Relaxed crystal structures

Mn2Au (P6222), relaxed in r2SCAN:
{"group": "P6_222", "cell": {"a": 4.8, "c": 7.206}, "sites": [["Au", "3d", 0.5, 0, 0.5], ["Mn", "6j", 0.1692, 0.3384, 0.5]]}

Mn2Au (P6222), relaxed in r2SCAN:
{"group": "P6_222", "cell": {"a": 4.799, "c": 14.183}, "sites": [["Au", "3a", 0, 0, 0], ["Au", "3d", 0.5, 0, 0.5], ["Mn", "6i", 0.3317, 0.6634, 0], ["Mn", "6j", 0.1671, 0.3342, 0.5]]}

Mn2Au (P6222), relaxed in PBE:
{"group": "P6_222", "cell": {"a": 4.751, "c": 7.058}, "sites": [["Au", "3d", 0.5, 0, 0.5], ["Mn", "6j", 0.1674, 0.3348, 0.5]]}

MnAu (Pmn21), relaxed in r2SCAN:
{"group": "Pmn2_1", "cell": {"a": 3.452, "b": 6.578, "c": 14.366}, "sites": [["Au", "2a", 0, 0.8785, -0.0081], ["Au", "2a", 0, 0.3738, 0], ["Au", "2a", 0, 0.8746, 0.1908], ["Mn", "2a", 0, 0.3758, 0.1937], ["Mn", "2a", 0, 0.8724, 0.3916], ["Mn", "2a", 0, 0.3766, 0.3975], ["Mn", "2a", 0, 0.8768, 0.5955], ["Mn", "2a", 0, 0.3724, 0.5965], ["Au", "2a", 0, 0.8602, 0.7945], ["Au", "2a", 0, 0.3887, 0.797]]}

Mn5CuAu3 (Amm2), relaxed in r2SCAN:
{"group": "Amm2", "cell": {"a": 13.897, "b": 8.428, "c": 4.702}, "sites": [["Au", "2a", 0, 0, 0.13], ["Cu", "4d", 0, 0.3286, 0.1321], ["Au", "4c", 0.1622, 0, 0.511], ["Mn", "8f", 0.1616, 0.3305, 0.5061], ["Au", "4c", 0.3299, 0, -0.0052], ["Mn", "8f", 0.3306, 0.3319, -0.0046], ["Au", "2b", 0.5, 0, 0.5057], ["Mn", "4e", 0.5, 0.3322, 0.5044]]}

Mn5CuAu3 (C2), relaxed in r2SCAN:
{"group": "C2", "cell": {"a": 8.427, "b": 4.704, "c": 14.198, "beta": 101.78}, "sites": [["Au", "2a", 0, 0, 0], ["Cu", "4c", 0.332, 0.0009, -0.0007], ["Au", "4c", 0.8808, 0.1572, 0.1634], ["Mn", "4c", 0.2175, 0.1537, 0.1624], ["Mn", "4c", 0.551, 0.1504, 0.1604], ["Au", "4c", 0.9422, 0.6768, 0.3302], ["Mn", "4c", 0.2733, 0.6759, 0.3306], ["Mn", "4c", 0.6098, 0.6759, 0.3307], ["Au", "2b", 0, 0.1702, 0.5], ["Mn", "4c", 0.3321, 0.1705, 0.4998]]}

LiMn5Au3 (C2), relaxed in r2SCAN:
{"group": "C2", "cell": {"a": 8.414, "b": 4.726, "c": 14.531, "beta": 104.32}, "sites": [["Au", "2a", 0, 0, 0], ["Li", "4c", 0.3297, 0.0048, -0.0002], ["Au", "4c", 0.8548, 0.2152, 0.1616], ["Mn", "4c", 0.19, 0.211, 0.1687], ["Mn", "4c", 0.5256, 0.219, 0.1678], ["Au", "4c", 0.9287, 0.7347, 0.3334], ["Mn", "4c", 0.261, 0.7346, 0.3315], ["Mn", "4c", 0.5952, 0.7333, 0.3323], ["Au", "2b", 0, 0.2284, 0.5], ["Mn", "4c", 0.3317, 0.2286, 0.5002]]}

LiMn5Au3 (Amm2), relaxed in r2SCAN:
{"group": "Amm2", "cell": {"a": 14.088, "b": 8.419, "c": 4.73}, "sites": [["Au", "2a", 0, 0, 0.13], ["Li", "4d", 0, 0.3422, 0.13], ["Au", "4c", 0.1627, 0, 0.5087], ["Mn", "8f", 0.1673, 0.3348, 0.5083], ["Au", "4c", 0.3338, 0, 0.011], ["Mn", "8f", 0.3318, 0.3326, 0.0114], ["Au", "2b", 0.5, 0, 0.5204], ["Mn", "4e", 0.5, 0.3316, 0.5189]]}

Li2Mn4Au3 (Aem2), relaxed in r2SCAN:
{"group": "Aem2", "cell": {"a": 14.101, "b": 8.419, "c": 4.714}, "sites": [["Au", "4c", 0.0811, 0.25, 0.11], ["Li", "8d", 0.0838, 0.5927, 0.1112], ["Au", "4c", 0.2466, 0.25, 0.5063], ["Mn", "8d", 0.2505, 0.5845, 0.5078], ["Au", "4c", 0.4184, 0.25, 0.0271], ["Mn", "8d", 0.415, 0.5819, 0.0258]]}

Li2Mn4Au3 (C2), relaxed in r2SCAN:
{"group": "C2", "cell": {"a": 8.411, "b": 4.717, "c": 14.406, "beta": 103.18}, "sites": [["Au", "4c", 0.2826, 0, 0.0809], ["Li", "4c", 0.6186, -0.0019, 0.0819], ["Li", "4c", 0.9433, 0.0082, 0.0832], ["Au", "4c", 0.1478, 0.2017, 0.2438], ["Mn", "4c", 0.4838, 0.1976, 0.2503], ["Mn", "4c", 0.8196, 0.2054, 0.2506], ["Au", "4c", 0.2177, 0.7208, 0.4172], ["Mn", "4c", 0.5494, 0.7199, 0.4146], ["Mn", "4c", 0.8841, 0.7197, 0.415]]}

Li2Mn4Au3 (Amm2), relaxed in r2SCAN:
{"group": "Amm2", "cell": {"a": 14.103, "b": 8.38, "c": 4.748}, "sites": [["Au", "2a", 0, 0, 0], ["Mn", "4d", 0, 0.337, 0.001], ["Au", "4c", 0.1671, 0, 0.3932], ["Li", "8f", 0.165, 0.3428, 0.3961], ["Au", "4c", 0.329, 0, 0.7898], ["Mn", "8f", 0.3346, 0.3343, 0.7903], ["Au", "2b", 0.5, 0, 0.3077], ["Mn", "4e", 0.5, 0.3339, 0.3039]]}

Mn5Au3Ga (Amm2), relaxed in r2SCAN:
{"group": "Amm2", "cell": {"a": 14.085, "b": 8.427, "c": 4.781}, "sites": [["Au", "2a", 0, 0, 0.135], ["Ga", "4d", 0, 0.3332, 0.1443], ["Au", "4c", 0.1641, 0, 0.5374], ["Mn", "8f", 0.1684, 0.3325, 0.5379], ["Au", "4c", 0.3339, 0, 1.0409], ["Mn", "8f", 0.3329, 0.3335, 1.0406], ["Au", "2b", 0.5, 0, 0.5373], ["Mn", "4e", 0.5, 0.3321, 0.5372]]}

Mn5Au3Ga (C2), relaxed in r2SCAN:
{"group": "C2", "cell": {"a": 8.467, "b": 4.765, "c": 14.368, "beta": 101.51}, "sites": [["Au", "2a", 0, 0, 0], ["Ga", "4c", 0.3321, 0.0088, 0.0004], ["Au", "4c", 0.8851, 0.1825, 0.167], ["Mn", "4c", 0.22, 0.1816, 0.1669], ["Mn", "4c", 0.5544, 0.1794, 0.1674], ["Au", "4c", 0.9436, 0.7083, 0.3335], ["Mn", "4c", 0.2762, 0.707, 0.3332], ["Mn", "4c", 0.6108, 0.707, 0.3332], ["Au", "2b", 0, 0.1952, 0.5], ["Mn", "4c", 0.3323, 0.196, 0.5]]}
